Relaxed structures from a DFT study of these cases:
- HfCl4 adsorbed on a full inhibitor layer of acetic acid (bound by AcOH + OH* → C2H3O2* + H2O; 3.8 per nm²) on a disordered RuO2 layer on Ru(0001), with 3.8 OH per nm² (a model of ruthenium's native oxide)
- the reaction [C2H3O2]* + HfCl4 → Cl* + [C2H3O2]HfCl3* at a full inhibitor layer of acetic acid (bound by AcOH + OH* → C2H3O2* + H2O; 3.8 per nm²) on a disordered RuO2 layer on Ru(0001), with 3.8 OH per nm² (a model of ruthenium's native oxide)
- HfCl4 adsorbed on a full inhibitor layer of acetic acid (bound by AcOH + OH* → C2H3O2* + H2O; 3.8 per nm²), less one molecule per cell, on a disordered RuO2 layer on Ru(0001), with 3.8 OH per nm² (a model of ruthenium's native oxide)
- the reaction HfCl4 → HfCl3* + Cl* at a full inhibitor layer of acetic acid (bound by AcOH + OH* → C2H3O2* + H2O; 3.8 per nm²), less one molecule per cell, on a disordered RuO2 layer on Ru(0001), with 3.8 OH per nm² (a model of ruthenium's native oxide)
- the reaction [C2H3O2]* + HfCl4 → Cl* + [C2H3O2]HfCl3* at a full inhibitor layer of acetic acid (bound by AcOH + OH* → C2H3O2* + H2O; 3.8 per nm²), less one molecule per cell, on a disordered RuO2 layer on Ru(0001), with 3.8 OH per nm² (a model of ruthenium's native oxide)
- the reaction O-H* + HfCl4 → O-HfCl3* + HCl at a full inhibitor layer of acetic acid (bound by AcOH + OH* → C2H3O2* + H2O; 3.8 per nm²), less one molecule per cell, on a disordered RuO2 layer on Ru(0001), with 3.8 OH per nm² (a model of ruthenium's native oxide)

They can include metastable forms and reference structures, such as a clean host or a free molecule. Learned potentials proposed many of the starting structures, and made any amorphous part.

A slab (C10H16O40Ru91, net moment 2.7 μB), relaxed in r2SCAN+rVV10 with the first 25 atoms held:
157
Lattice="13.485 0 0 -6.7425 11.6784 0 0 0 25" pbc="T T F"
Ru 1.348 0.779 6
Ru 4.045 0.779 6
Ru 6.742 0.779 6
Ru 9.439 0.779 6
Ru 12.136 0.779 6
Ru 0 3.114 6
Ru 2.697 3.114 6
Ru 5.394 3.114 6
Ru 8.091 3.114 6
Ru 10.788 3.114 6
Ru -1.349 5.45 6
Ru 1.348 5.45 6
Ru 4.045 5.45 6
Ru 6.742 5.45 6
Ru 9.439 5.45 6
Ru -2.697 7.786 6
Ru 0 7.786 6
Ru 2.697 7.786 6
Ru 5.394 7.786 6
Ru 8.091 7.786 6
Ru -4.046 10.121 6
Ru -1.349 10.121 6
Ru 1.348 10.121 6
Ru 4.045 10.121 6
Ru 6.742 10.121 6
Ru 5.38 1.563 8.033
Ru 1.355 3.893 8.027
Ru 6.747 3.859 8.034
Ru 9.421 3.875 8.018
Ru -2.668 6.238 8.019
Ru -0.016 6.242 8.035
Ru 2.723 6.237 8.042
Ru 5.386 6.237 8.035
Ru 8.093 6.267 8.015
Ru -4.045 8.543 8.031
Ru 6.74 8.548 8.025
Ru 1.352 8.569 8.041
Ru -5.377 10.914 8.033
Ru -2.697 10.898 8.048
Ru 5.382 10.919 8.047
Ru 0.01 1.541 8.062
Ru 8.102 1.549 8.083
Ru 10.774 1.539 8.072
Ru 2.686 1.556 8.091
Ru -1.356 3.898 8.051
Ru 4.054 3.891 8.066
Ru -1.34 8.579 8.078
Ru 4.078 8.585 8.079
Ru -0.023 10.878 8.069
Ru 2.7 10.888 8.096
Ru 6.788 5.418 9.996
Ru 9.458 5.45 9.992
Ru 1.346 5.517 10.028
Ru 6.786 10.235 10.03
Ru 6.687 0.748 10.109
Ru 5.447 3.067 10.142
Ru 10.74 3.1 10.055
Ru -0.025 3.189 10.06
Ru 4.093 5.451 10.127
Ru -2.697 7.775 10.114
Ru 0.002 7.783 10.139
Ru 2.777 7.772 10.115
Ru -4.047 10.109 10.065
Ru 1.309 0.808 10.213
Ru 4.056 0.86 10.182
Ru 9.426 0.861 10.227
Ru 12.164 0.867 10.187
Ru 8.085 3.016 10.185
Ru 2.643 3.152 10.167
Ru -1.307 5.444 10.173
Ru 5.423 7.687 10.193
Ru 8.168 7.812 10.167
Ru 1.232 10.023 10.156
Ru -1.363 10.097 10.243
Ru 4.219 10.056 10.242
O 2.605 10.741 11.361
O -0.633 4.186 11.775
O 8.97 2.11 11.936
O 6.948 5.116 11.895
O 9.608 5.106 11.869
O 1.228 5.946 12.012
O -2.427 10.113 12.044
O 6.619 0.663 12.06
O 4.083 1.228 12.129
O 2.228 3.34 12.082
O 3.025 7.801 12.105
O 4.992 10.012 12.142
O 1.251 1.028 12.207
O 11.978 1.228 12.162
O 5.583 7.418 12.199
O 8.415 7.705 12.226
Ru -3.959 11.477 12.249
O 4.094 5.215 12.259
Ru 6.727 8.95 12.274
Ru 6.464 11.418 12.262
Ru 4.103 3.165 12.434
Ru 1.786 9.245 12.625
Ru 7.01 2.536 12.655
Ru -2.119 5.443 12.706
Ru -0.182 7.377 12.691
Ru -2.912 8.124 12.667
O -5.467 10.313 12.736
Ru -0.572 10.518 12.822
Ru 0.832 4.361 13.133
Ru 8.263 5.834 13.119
Ru 5.777 5.797 13.253
Ru 2.697 6.311 13.267
O 5.649 3.636 13.464
O -1.276 8.671 13.56
O 11.053 3.739 13.675
O 8.192 3.917 13.654
O -3.367 6.537 13.741
O -0.493 5.733 13.788
O 1.359 7.738 13.847
O 0.989 10.408 13.814
Ru 11.934 2.024 14.021
Ru 9.532 2.532 13.95
O 0.139 2.827 13.956
O 10.386 0.907 14.339
O 7.733 1.539 14.342
O -3.651 11.348 14.286
O 6.158 11.626 14.345
O 3.417 2.863 14.533
O 7.128 6.489 14.46
O 4.318 6.585 14.483
O 6.079 9.387 14.472
O -1.403 11.432 14.48
O 2.178 4.737 14.701
H 4.564 7.502 14.68
C 5.842 10.518 14.945
C -2.579 11.492 14.938
C 2.986 3.816 15.187
C 7.238 1.571 15.608
O 6.346 2.303 15.946
O 9.682 3.085 15.902
O 11.866 2.563 16.009
H 4.081 10.563 16.081
H 0.725 11.251 16.21
H 8.961 0.492 16.285
C 5.155 10.634 16.269
C 4.033 0.061 16.412
C 7.891 0.542 16.483
C 10.8 3.032 16.498
C 3.345 4.003 16.621
H 2.999 0.274 16.672
H 4.686 0.889 16.686
H 3.72 5.021 16.742
H 5.356 11.6 16.727
H 4.1 3.282 16.919
H 5.455 9.812 16.916
H -2.369 10.847 16.94
H 2.443 3.913 17.231
H 7.685 0.764 17.527
H -2.361 4.641 17.809
C 10.853 3.586 17.887
H 9.878 3.517 18.362
H 11.618 3.078 18.47
